Relaxed structures: YTaN2

The Y and Ta atoms of YTaN2 were arranged in different patterns on the sites that they share. All patterns used one cell of 16 atoms with 8 of these sites, and the atoms and the lattice relaxed.

YTaN2 (P3m1), P3m1 order with 38% unlike pairs, relaxed in PBEsol (VASP):
{"group": "P3m1", "cell": {"a": 3.179, "c": 21.821}, "sites": [["N", "1b", "1/3", "2/3", 0.3123], ["N", "1b", "1/3", "2/3", 0.4511], ["N", "1b", "1/3", "2/3", 0.8107], ["N", "1b", "1/3", "2/3", 0.9284], ["N", "1c", "2/3", "1/3", 0.0625], ["N", "1c", "2/3", "1/3", 0.1789], ["N", "1c", "2/3", "1/3", 0.5591], ["N", "1c", "2/3", "1/3", 0.6997], ["Ta", "1a", 0, 0, 0.503], ["Ta", "1a", 0, 0, 0.7499], ["Ta", "1b", "1/3", "2/3", 0.121], ["Ta", "1c", "2/3", "1/3", 0.8702], ["Y", "1a", 0, 0, 0.2474], ["Y", "1a", 0, 0, 0.9967], ["Y", "1b", "1/3", "2/3", 0.6292], ["Y", "1c", "2/3", "1/3", 0.3801]]}

YTaN2 (P3m1), P3m1 order with 25% unlike pairs, unstable to distortion according to a learned potential, relaxed in r2SCAN (VASP):
{"group": "P3m1", "cell": {"a": 3.227, "c": 21.835}, "sites": [["N", "1b", "1/3", "2/3", 0.3178], ["N", "1b", "1/3", "2/3", 0.4374], ["N", "1b", "1/3", "2/3", 0.7957], ["N", "1b", "1/3", "2/3", 0.9351], ["N", "1c", "2/3", "1/3", 0.0689], ["N", "1c", "2/3", "1/3", 0.2091], ["N", "1c", "2/3", "1/3", 0.5465], ["N", "1c", "2/3", "1/3", 0.6885], ["Ta", "1a", 0, 0, 0.2575], ["Ta", "1a", 0, 0, 0.4974], ["Ta", "1a", 0, 0, 0.7447], ["Ta", "1c", "2/3", "1/3", 0.3772], ["Y", "1a", 0, 0, 0.0021], ["Y", "1b", "1/3", "2/3", 0.1352], ["Y", "1b", "1/3", "2/3", 0.618], ["Y", "1c", "2/3", "1/3", 0.8687]]}

YTaN2 (P3m1), P3m1 order with 25% unlike pairs, unstable to distortion according to a learned potential, relaxed in PBEsol (VASP):
{"group": "P3m1", "cell": {"a": 3.203, "c": 21.667}, "sites": [["N", "1b", "1/3", "2/3", 0.3183], ["N", "1b", "1/3", "2/3", 0.4367], ["N", "1b", "1/3", "2/3", 0.7962], ["N", "1b", "1/3", "2/3", 0.935], ["N", "1c", "2/3", "1/3", 0.0692], ["N", "1c", "2/3", "1/3", 0.2087], ["N", "1c", "2/3", "1/3", 0.5472], ["N", "1c", "2/3", "1/3", 0.6882], ["Ta", "1a", 0, 0, 0.2583], ["Ta", "1a", 0, 0, 0.4965], ["Ta", "1a", 0, 0, 0.7442], ["Ta", "1c", "2/3", "1/3", 0.3772], ["Y", "1a", 0, 0, 0.0022], ["Y", "1b", "1/3", "2/3", 0.1353], ["Y", "1b", "1/3", "2/3", 0.6181], ["Y", "1c", "2/3", "1/3", 0.8687]]}

YTaN2 (P3m1), P3m1 order with 12% unlike pairs, unstable to distortion according to a learned potential, relaxed in r2SCAN (VASP):
{"group": "P3m1", "cell": {"a": 3.227, "c": 21.905}, "sites": [["N", "1b", "1/3", "2/3", 0.3229], ["N", "1b", "1/3", "2/3", 0.4618], ["N", "1b", "1/3", "2/3", 0.7997], ["N", "1b", "1/3", "2/3", 0.9184], ["N", "1c", "2/3", "1/3", 0.0519], ["N", "1c", "2/3", "1/3", 0.1889], ["N", "1c", "2/3", "1/3", 0.5704], ["N", "1c", "2/3", "1/3", 0.6892], ["Ta", "1a", 0, 0, 0.5121], ["Ta", "1a", 0, 0, 0.7425], ["Ta", "1b", "1/3", "2/3", 0.6274], ["Ta", "1c", "2/3", "1/3", 0.8608], ["Y", "1a", 0, 0, 0.2552], ["Y", "1a", 0, 0, 0.9888], ["Y", "1b", "1/3", "2/3", 0.1221], ["Y", "1c", "2/3", "1/3", 0.3879]]}

YTaN2 (P3m1), P3m1 order with 12% unlike pairs, unstable to distortion according to a learned potential, relaxed in PBEsol (VASP):
{"group": "P3m1", "cell": {"a": 3.203, "c": 21.759}, "sites": [["N", "1b", "1/3", "2/3", 0.323], ["N", "1b", "1/3", "2/3", 0.4613], ["N", "1b", "1/3", "2/3", 0.8005], ["N", "1b", "1/3", "2/3", 0.9181], ["N", "1c", "2/3", "1/3", 0.0519], ["N", "1c", "2/3", "1/3", 0.1889], ["N", "1c", "2/3", "1/3", 0.5709], ["N", "1c", "2/3", "1/3", 0.6887], ["Ta", "1a", 0, 0, 0.5123], ["Ta", "1a", 0, 0, 0.7429], ["Ta", "1b", "1/3", "2/3", 0.6275], ["Ta", "1c", "2/3", "1/3", 0.8607], ["Y", "1a", 0, 0, 0.2548], ["Y", "1a", 0, 0, 0.989], ["Y", "1b", "1/3", "2/3", 0.1219], ["Y", "1c", "2/3", "1/3", 0.3875]]}
